Relaxed point defects in Ce2O2Sb (P-3m1)

Each is one defect in a periodic cell, named by the atoms that it adds and removes. Nearby atoms may have rearranged, and its site needn't be the most stable one. Unless it was free, the lattice is the bulk crystal's, which may come from another functional.

One interstitial He atom (Ce24HeO24Sb12, net moment 17.9 μB), relaxed in r2SCAN with the lattice free:
61
Lattice="-4.0125 -6.9499 7.5739 -8.0251 0 -7.5739 4.0125 -6.9499 -7.5739" pbc="T T T"
Sb -4.013 -6.95 -15.14
He -4.013 -6.95 -11.386
O -6.05 -8.127 -10.523
O -1.974 -8.126 -10.523
O -4.013 -4.597 -10.523
Ce -4.011 -9.294 -9.88
Ce -6.043 -5.779 -9.88
Ce -1.983 -5.777 -9.88
Sb -6.025 -10.429 -7.594
Sb 0.007 -6.953 -7.594
Sb -4.013 -6.95 -7.618
Sb -6.02 -3.467 -7.594
Ce -8.028 -11.557 -5.302
Ce -4.015 -11.589 -5.296
Ce -6.013 -8.106 -5.308
Ce -2.011 -8.104 -5.308
Ce 1.985 -8.124 -5.302
Ce -8.029 -4.628 -5.296
Ce -4.014 -4.639 -5.308
Ce 0.006 -4.633 -5.296
Ce -5.995 -1.169 -5.302
O -5.984 -12.718 -4.658
O -4.016 -9.271 -4.665
O -0.019 -9.276 -4.681
O -8.024 -9.245 -4.681
O -6.021 -5.786 -4.665
O -2.001 -5.792 -4.665
O 1.969 -5.773 -4.658
O -8.023 -2.359 -4.658
O -3.994 -2.329 -4.681
O -3.988 -11.586 -2.928
O 0.003 -11.585 -2.939
O -10.034 -8.11 -2.939
O -6.01 -8.107 -2.949
O -2.011 -8.101 -2.949
O -8.039 -4.653 -2.928
O -4.016 -4.641 -2.949
O -0.01 -4.611 -2.928
O -2.006 -1.155 -2.939
Ce -1.999 -12.744 -2.306
Ce -8.022 -9.267 -2.317
Ce -4.018 -9.264 -2.317
Ce -0.001 -9.264 -2.317
Ce -10.037 -5.796 -2.306
Ce -6.014 -5.788 -2.317
Ce -2.006 -5.797 -2.317
Ce -4.014 -2.319 -2.317
Ce -0.001 -2.309 -2.306
Sb -5.993 -10.425 -0.03
Sb -2.004 -10.416 -0.019
Sb -8.019 -6.956 -0.019
Sb -4.013 -6.95 -0.031
Sb -0.013 -6.928 -0.03
Sb -6.031 -3.497 -0.03
Sb -2.015 -3.477 -0.019
Ce -6.014 -8.102 2.277
Ce -2.014 -8.107 2.277
Ce -4.009 -4.64 2.277
O -4.01 -9.256 2.909
O -6.011 -5.799 2.909
O -2.017 -5.794 2.909
